Relaxed structures: P42/nmc HgI2(001) on P21/c As2Se3(010)

8 cells of HgI2(001) on 3 of As2Se3(010), with [1-10] along [101]; the film is strained by +3.8% and −2.7% in the plane and −0.3% along its normal. The learned potential PET-MAD placed the film on the substrate, for up to three pairs of terminations. DFT then relaxed up to 6 Å on each side of the interface, with the rest of the substrate held and the rest of the film rigid, and the same atoms of each slab alone.

The interface (60 As, 32 Hg, 64 I and 90 Se atoms), relaxed in r2SCAN+rVV10:
246
Lattice="-0.1093 12.1222 0 -12.9189 0 0 0 0 61.44" pbc="T T F"
Se -10.605 10.37 6.601
Se -6.299 10.37 6.601
Se -1.993 10.37 6.601
Se -10.54 4.961 6.757
Se -6.233 4.961 6.757
Se -1.927 4.961 6.757
As -9.066 12.05 7.451
As -4.759 12.05 7.451
As -0.453 12.05 7.451
As -8.979 3.297 7.593
As -4.673 3.297 7.593
As -0.366 3.297 7.593
Se -12.588 7.639 7.65
Se -8.281 7.639 7.65
Se -3.975 7.639 7.65
Se -10.387 1.573 8.59
Se -6.081 1.573 8.59
Se -1.774 1.573 8.59
As -11.174 9.346 8.684
As -6.867 9.346 8.684
As -2.561 9.346 8.684
As -11.174 6.024 8.803
As -6.868 6.024 8.803
As -2.561 6.024 8.803
Se -12.748 11.004 9.508
Se -8.441 11.004 9.508
Se -4.135 11.004 9.508
Se -12.702 4.325 9.685
Se -8.396 4.325 9.685
Se -4.09 4.325 9.685
Se -8.796 7.921 11.585
Se -4.489 7.921 11.585
Se -0.183 7.921 11.585
Se -8.742 1.185 11.87
Se -4.435 1.185 11.87
Se -0.129 1.185 11.87
As -10.304 6.195 12.433
As -5.997 6.195 12.433
As -1.691 6.195 12.433
As -10.311 2.859 12.651
As -6.005 2.859 12.651
As -1.698 2.859 12.651
Se -11.113 10.65 12.697
Se -6.807 10.65 12.697
Se -2.501 10.65 12.697
Se -8.906 4.589 13.658
Se -4.599 4.589 13.658
Se -0.293 4.589 13.658
As -12.519 8.92 13.704
As -8.212 8.92 13.704
As -3.906 8.92 13.704
As -12.402 0.134 13.923
As -8.096 0.134 13.923
As -3.79 0.134 13.923
Se -10.949 7.246 14.485
Se -6.643 7.246 14.485
Se -2.337 7.246 14.485
Se -10.894 1.86 14.77
Se -6.588 1.86 14.77
Se -2.281 1.86 14.77
Se -10.747 10.262 16.576
Se -6.441 10.262 16.576
Se -2.134 10.262 16.576
Se -10.692 4.877 16.861
Se -6.385 4.877 16.861
Se -2.079 4.877 16.861
As -9.239 11.988 17.424
As -4.932 11.988 17.424
As -0.626 11.988 17.424
As -9.122 3.203 17.642
As -4.816 3.203 17.642
As -0.51 3.203 17.642
Se -12.735 7.533 17.688
Se -8.429 7.533 17.688
Se -4.123 7.533 17.688
Se -10.527 1.472 18.649
Se -6.221 1.472 18.649
Se -1.915 1.472 18.649
As -11.33 9.264 18.695
As -7.024 9.264 18.695
As -2.717 9.264 18.695
As -11.337 5.927 18.913
As -7.031 5.927 18.913
As -2.725 5.927 18.913
Se -12.899 10.938 19.476
Se -8.593 10.938 19.476
Se -4.287 10.938 19.476
Se -12.845 4.201 19.761
Se -8.539 4.201 19.761
Se -4.233 4.201 19.761
Se -8.796 7.921 21.567
Se -4.489 7.921 21.567
Se -0.183 7.921 21.567
Se -8.742 1.185 21.852
Se -4.435 1.185 21.852
Se -0.129 1.185 21.852
As -10.304 6.195 22.415
As -5.997 6.195 22.415
As -1.691 6.195 22.415
As -10.311 2.859 22.633
As -6.005 2.859 22.633
As -1.698 2.859 22.633
Se -11.113 10.65 22.679
Se -6.807 10.65 22.679
Se -2.501 10.65 22.679
Se -8.906 4.589 23.64
Se -4.599 4.589 23.64
Se -0.293 4.589 23.64
As -12.519 8.92 23.686
As -8.212 8.92 23.686
As -3.906 8.92 23.686
As -12.402 0.134 23.905
As -8.096 0.134 23.905
As -3.79 0.134 23.905
Se -10.949 7.246 24.467
Se -6.643 7.246 24.467
Se -2.337 7.246 24.467
Se -10.894 1.86 24.752
Se -6.588 1.86 24.752
Se -2.281 1.86 24.752
Se -6.291 10.264 26.574
Se -1.883 10.274 26.695
Se -6.183 4.971 26.811
Se -10.559 10.275 26.781
Se -10.495 4.958 26.888
Se -1.837 4.969 26.878
As -4.773 12.023 27.32
As -4.619 3.251 27.474
As -9.031 12.023 27.527
As -0.423 12.042 27.543
As -8.934 3.245 27.579
As -0.309 3.259 27.646
Se -8.239 7.586 27.801
Se -3.917 7.584 27.771
Se -12.529 7.61 27.896
Se -6.016 1.535 28.522
Se -10.289 1.541 28.703
Se -1.748 1.55 28.653
As -6.786 9.311 28.729
As -2.573 9.339 28.798
As -6.788 5.936 28.921
As -11.162 9.352 28.915
As -11.105 5.933 28.994
As -2.548 5.909 28.962
Se -4.145 11.088 29.424
Se -4.073 4.138 29.635
Se -8.28 11.032 29.577
Se -12.739 11.063 29.645
Se -8.275 4.185 29.685
Se -12.632 4.218 29.768
I -7.141 8.389 32.549
I -6.675 2.048 32.574
I -0.285 8.125 32.614
I -10.38 11.5 32.642
I -0.712 2.193 32.715
I -10.116 5.011 32.678
I -3.705 5.557 32.78
I -3.559 11.044 32.837
Hg -8.328 3.45 34.326
Hg -8.801 9.979 34.337
Hg -5.127 0.515 34.417
Hg -11.626 6.526 34.448
Hg -5.569 7.029 34.422
Hg -11.951 0.83 34.474
Hg -2.237 3.854 34.455
Hg -1.857 9.464 34.505
I -10.1 2.178 36.133
I -6.961 5.22 36.085
I -10.146 8.247 36.126
I -7 11.233 36.122
I -3.706 2.193 36.194
I -0.478 5.225 36.203
I -3.742 8.231 36.215
I -0.473 11.208 36.245
I -6.894 2.172 38.876
I -0.434 2.172 38.876
I -10.151 5.202 38.876
I -3.691 5.202 38.876
I -6.948 8.233 38.876
I -0.489 8.233 38.876
I -10.205 11.263 38.876
I -3.746 11.263 38.876
Hg -8.498 0.664 40.645
Hg -2.039 0.664 40.645
Hg -11.755 3.695 40.645
Hg -5.296 3.695 40.645
Hg -8.553 6.726 40.645
Hg -2.093 6.726 40.645
Hg -11.81 9.756 40.645
Hg -5.351 9.756 40.645
I -10.136 2.164 42.391
I -3.677 2.164 42.391
I -6.934 5.195 42.391
I -0.475 5.195 42.391
I -10.191 8.225 42.391
I -3.732 8.225 42.391
I -6.989 11.256 42.391
I -0.529 11.256 42.391
I -6.903 2.184 45.154
I -0.443 2.184 45.154
I -10.16 5.215 45.154
I -3.7 5.215 45.154
I -6.957 8.245 45.154
I -0.498 8.245 45.154
I -10.214 11.276 45.154
I -3.755 11.276 45.154
Hg -11.741 0.669 46.901
Hg -5.281 0.669 46.901
Hg -8.538 3.7 46.901
Hg -2.079 3.7 46.901
Hg -11.795 6.731 46.901
Hg -5.336 6.731 46.901
Hg -8.593 9.761 46.901
Hg -2.133 9.761 46.901
I -10.121 2.167 48.67
I -3.662 2.167 48.67
I -6.919 5.198 48.67
I -0.459 5.198 48.67
I -10.176 8.229 48.67
I -3.716 8.229 48.67
I -6.974 11.259 48.67
I -0.514 11.259 48.67
I -6.884 2.159 51.347
I -0.424 2.159 51.347
I -10.141 5.19 51.347
I -3.681 5.19 51.347
I -6.938 8.22 51.347
I -0.479 8.22 51.347
I -10.195 11.251 51.347
I -3.736 11.251 51.347
Hg -8.494 0.649 53.112
Hg -2.034 0.649 53.112
Hg -11.751 3.68 53.112
Hg -5.292 3.68 53.112
Hg -8.549 6.71 53.112
Hg -2.089 6.71 53.112
Hg -11.806 9.741 53.112
Hg -5.346 9.741 53.112
I -10.129 2.156 54.861
I -3.669 2.156 54.861
I -6.926 5.187 54.861
I -0.467 5.187 54.861
I -10.183 8.217 54.861
I -3.724 8.217 54.861
I -6.981 11.248 54.861
I -0.522 11.248 54.861

The strained slab of P42/nmc HgI2(001) alone (32 Hg and 64 I atoms), relaxed in r2SCAN+rVV10:
96
Lattice="-0.1093 12.1222 0 -12.9189 0 0 0 0 35.84" pbc="T T F"
I -6.909 2.189 6.836
I -0.446 2.173 6.835
I -10.174 5.211 6.837
I -3.7 5.207 6.835
I -6.96 8.233 6.833
I -0.507 8.249 6.835
I -10.209 11.274 6.838
I -3.768 11.275 6.835
Hg -11.73 0.674 8.582
Hg -5.29 0.679 8.584
Hg -8.539 3.715 8.583
Hg -2.074 3.697 8.581
Hg -11.803 6.741 8.58
Hg -5.323 6.735 8.58
Hg -8.586 9.756 8.582
Hg -2.136 9.778 8.581
I -10.118 2.171 10.348
I -3.658 2.164 10.346
I -6.913 5.201 10.346
I -0.457 5.196 10.347
I -10.175 8.225 10.345
I -3.71 8.228 10.346
I -6.971 11.256 10.349
I -0.511 11.264 10.346
I -6.898 2.175 13.022
I -0.438 2.175 13.022
I -10.155 5.206 13.022
I -3.695 5.206 13.022
I -6.952 8.237 13.022
I -0.493 8.237 13.022
I -10.209 11.267 13.022
I -3.75 11.267 13.022
Hg -8.502 0.668 14.791
Hg -2.043 0.668 14.791
Hg -11.76 3.699 14.791
Hg -5.3 3.699 14.791
Hg -8.557 6.729 14.791
Hg -2.098 6.729 14.791
Hg -11.814 9.76 14.791
Hg -5.355 9.76 14.791
I -10.141 2.168 16.537
I -3.681 2.168 16.537
I -6.938 5.199 16.537
I -0.479 5.199 16.537
I -10.195 8.229 16.537
I -3.736 8.229 16.537
I -6.993 11.26 16.537
I -0.534 11.26 16.537
I -6.907 2.188 19.299
I -0.447 2.188 19.299
I -10.164 5.218 19.299
I -3.704 5.218 19.299
I -6.961 8.249 19.299
I -0.502 8.249 19.299
I -10.219 11.28 19.299
I -3.759 11.28 19.299
Hg -11.745 0.673 21.046
Hg -5.285 0.673 21.046
Hg -8.542 3.704 21.046
Hg -2.083 3.704 21.046
Hg -11.799 6.734 21.046
Hg -5.34 6.734 21.046
Hg -8.597 9.765 21.046
Hg -2.138 9.765 21.046
I -10.126 2.171 22.816
I -3.666 2.171 22.816
I -6.923 5.202 22.816
I -0.464 5.202 22.816
I -10.18 8.232 22.816
I -3.721 8.232 22.816
I -6.978 11.263 22.816
I -0.518 11.263 22.816
I -6.888 2.163 25.493
I -0.428 2.163 25.493
I -10.145 5.194 25.493
I -3.685 5.194 25.493
I -6.943 8.224 25.493
I -0.483 8.224 25.493
I -10.2 11.255 25.493
I -3.74 11.255 25.493
Hg -8.498 0.653 27.258
Hg -2.039 0.653 27.258
Hg -11.755 3.683 27.258
Hg -5.296 3.683 27.258
Hg -8.553 6.714 27.258
Hg -2.093 6.714 27.258
Hg -11.81 9.745 27.258
Hg -5.35 9.745 27.258
I -10.133 2.16 29.006
I -3.674 2.16 29.006
I -6.931 5.191 29.006
I -0.471 5.191 29.006
I -10.188 8.221 29.006
I -3.728 8.221 29.006
I -6.985 11.252 29.006
I -0.526 11.252 29.006
